Relaxed crystal structures

LiSr2TaN3F (Pbca), relaxed in r2SCAN:
{"group": "Pbca", "cell": {"a": 5.626, "b": 15.869, "c": 10.747}, "sites": [["Li", "8c", 0.2064, 0.0219, 0.1657], ["Sr", "8c", 0.2047, 0.0854, 0.4497], ["Sr", "8c", 0.2184, 0.2149, 0.1311], ["Ta", "8c", 0.1642, 0.1339, 0.8447], ["N", "8c", 0.1778, 0.611, 0.6805], ["N", "8c", 0.1906, 0.249, 0.3818], ["N", "8c", 0.2488, 0.5754, 0.994], ["F", "8c", 0.0431, 0.5825, 0.2552]]}

Li2SrCu2N2 (P4/mbm), relaxed in r2SCAN:
{"group": "P4/mbm", "cell": {"a": 7.255, "c": 3.647}, "sites": [["Sr", "2a", 0, 0, 0], ["Li", "4g", 0.3863, 0.8863, 0], ["N", "4g", 0.1733, 0.6733, 0], ["Cu", "4h", 0.1766, 0.6766, 0.5]]}

LiNiN (Pmc21), relaxed in r2SCAN:
{"group": "Pmc2_1", "cell": {"a": 3.413, "b": 3.547, "c": 6.317}, "sites": [["Li", "2a", 0, 0.2125, 0], ["Ni", "2b", 0.5, 0.2893, 0.3268], ["N", "2a", 0, 0.2855, 0.327]]}

Li2CoN (P6/mmm), relaxed in r2SCAN:
{"group": "P6/mmm", "cell": {"a": 3.776, "c": 3.511}, "sites": [["N", "1a", 0, 0, 0], ["Co", "1b", 0, 0, 0.5], ["Li", "2c", "1/3", "2/3", 0]]}

Li2CoN (P-3m1), relaxed in r2SCAN:
{"group": "P-3m1", "cell": {"a": 3.747, "c": 3.552}, "sites": [["N", "1a", 0, 0, 0], ["Co", "1b", 0, 0, 0.5], ["Li", "2d", "1/3", "2/3", 0.1152]]}

Li2MnN (P6/mmm), relaxed in r2SCAN:
{"group": "P6/mmm", "cell": {"a": 3.703, "c": 3.78}, "sites": [["Li", "2c", "1/3", "2/3", 0], ["Mn", "1b", 0, 0, 0.5], ["N", "1a", 0, 0, 0]]}

Li2CoN (P4/mmm), relaxed in r2SCAN:
{"group": "P4/mmm", "cell": {"a": 4.062, "c": 3.497}, "sites": [["Li", "2e", 0, 0.5, 0.5], ["Co", "1a", 0, 0, 0], ["N", "1b", 0, 0, 0.5]]}

Li2CoN (P21/c), relaxed in r2SCAN:
{"group": "P2_1/c", "cell": {"a": 4.904, "b": 4.982, "c": 8.086, "beta": 118.77}, "sites": [["Li", "4e", 0.129, 0.1462, 0.4242], ["Li", "4e", 0.1871, 0.6462, 0.4037], ["Co", "4e", 0.4809, 0.0949, 0.253], ["N", "4e", 0.2075, 0.1363, 0.7194]]}

Li2CoN (C2/m), relaxed in r2SCAN:
{"group": "C2/m", "cell": {"a": 7.902, "b": 7.46, "c": 6.622, "beta": 109.43}, "sites": [["N", "8j", 0.0656, 0.244, 0.2906], ["Co", "4g", 0, 0.2447, 0], ["Co", "4i", 0.0638, 0, 0.2843], ["Li", "8j", 0.1578, 0.2435, 0.621], ["Li", "4i", 0.5877, 0, 0.2997], ["Li", "4i", 0.749, 0, 0.9823]]}
